Relaxed point defects in Zn2SiO4 (Pbca)

Each is one defect in a periodic cell, named by the atoms that it adds and removes. Nearby atoms may have rearranged, and its site needn't be the most stable one. Unless it was free, the lattice is the bulk crystal's, which may come from another functional.

One interstitial B atom (BO64Si16Zn32), relaxed in r2SCAN with the lattice free:
113
Lattice="-6.1258 -0.0205 9.698 0.0627 -0.1479 19.4354 12.1873 10.8744 -9.7608" pbc="T T T"
Si 10.017 9.434 -6.03
O 8.713 9.373 -5.045
Si 6.934 6.833 -3.78
Zn 8.836 9.124 -3.058
O 7.109 8.191 -2.856
Zn 3.406 3.744 -1.911
Zn 6.907 6.159 -0.87
O 5.089 6.632 -0.257
O 3.408 3.951 0.06
O 5.655 9.408 0.099
O 8.265 9.772 0.161
Zn 10.116 10.161 0.738
Zn 4.902 4.932 0.769
Si 2.156 4.064 1.091
Si 6.954 9.47 1.088
Zn 0.401 1.697 1.755
O 2.065 2.71 2.034
O 7.127 8.092 1.985
O 2.465 5.282 2.149
O 6.717 10.68 2.171
O 5.526 5.23 2.547
O 9.757 10.647 2.579
O 4.054 8.035 2.789
Zn 5.782 7.124 3.04
Si 9.966 9.406 3.627
Zn 2.123 4.772 4
Zn 7.032 10.14 4.011
O 0.478 3.992 4.641
O 3.967 4.372 4.579
O 8.672 9.321 4.615
O 5.191 9.723 4.604
O 2.14 6.519 5.029
O 5.683 6.819 5.002
O 0.947 1.044 5.097
Zn 3.985 6.116 5.618
Zn -0.878 0.612 5.719
Si 6.983 6.7 5.985
Zn 0.345 3.711 6.616
Zn 8.815 9.085 6.585
O 2.047 2.704 6.928
O 7.151 8.064 6.902
O 0.535 5.612 6.984
O -3.715 0.144 7.071
O -1.117 2.591 7.405
O 3.666 5.488 7.439
O -0.449 0.084 7.568
O 4.051 8.082 7.655
Zn 3.49 3.618 7.912
Zn 5.785 9.019 7.94
Si -0.851 1.375 8.468
Si 3.847 6.692 8.531
Zn -3.97 0.658 8.924
O 0.182 4.17 9.237
O 0.544 1.802 9.373
O -2.079 1.056 9.462
O 5.144 6.415 9.485
O 2.5 6.733 9.462
B 0.854 3.149 9.757
O 3.63 3.717 9.94
O 5.674 9.383 9.9
O 8.251 9.794 9.933
Zn 10.169 10.036 10.427
Zn 5.197 4.654 10.5
Si 6.967 9.483 10.889
Si 2.365 3.637 10.976
Zn 2.642 6.976 11.436
O 2.326 5.057 11.813
O 7.164 8.095 11.78
O 6.752 10.63 12.023
O 2.323 2.507 12.182
O 5.565 5.184 12.319
O 9.874 10.467 12.294
O 4.018 8.014 12.422
O -0.974 2.62 12.559
Zn 0.67 1.598 12.719
Zn -2.697 1.67 12.739
Zn 5.737 7.077 12.7
Si -0.848 4.046 13.375
Zn 2.184 4.615 13.727
Zn 7.042 9.742 13.788
O 0.472 3.887 14.333
O 4.04 4.248 14.302
O 5.153 9.653 14.272
O 0.998 0.942 14.694
O -2.561 1.42 14.736
O 5.698 6.824 14.676
O 2.165 6.377 14.753
Zn -0.935 0.544 15.334
Zn 4.04 6.037 15.302
Si -3.867 1.32 15.715
Zn 0.387 3.599 16.316
O 2.071 2.602 16.551
O -3.61 0.108 16.792
O 0.604 5.475 16.768
O -0.516 0.047 17.148
O 3.686 5.494 17.141
O -0.965 2.603 17.332
O 4.06 8.085 17.294
Zn 5.789 9.02 17.559
Si -0.752 1.243 18.243
Si 3.86 6.727 18.205
Zn -3.919 0.582 18.635
Zn 0.895 6.004 18.611
O -2.048 0.928 19.185
O 0.558 1.346 19.214
O 2.553 6.819 19.182
O 0.896 4.233 19.636
Zn 2.703 7.038 21.165
O -0.865 2.581 22.185
Zn -2.362 1.428 22.588
Si -0.756 3.95 23.099
O -2.471 1.241 24.519
Si -3.833 1.191 25.403
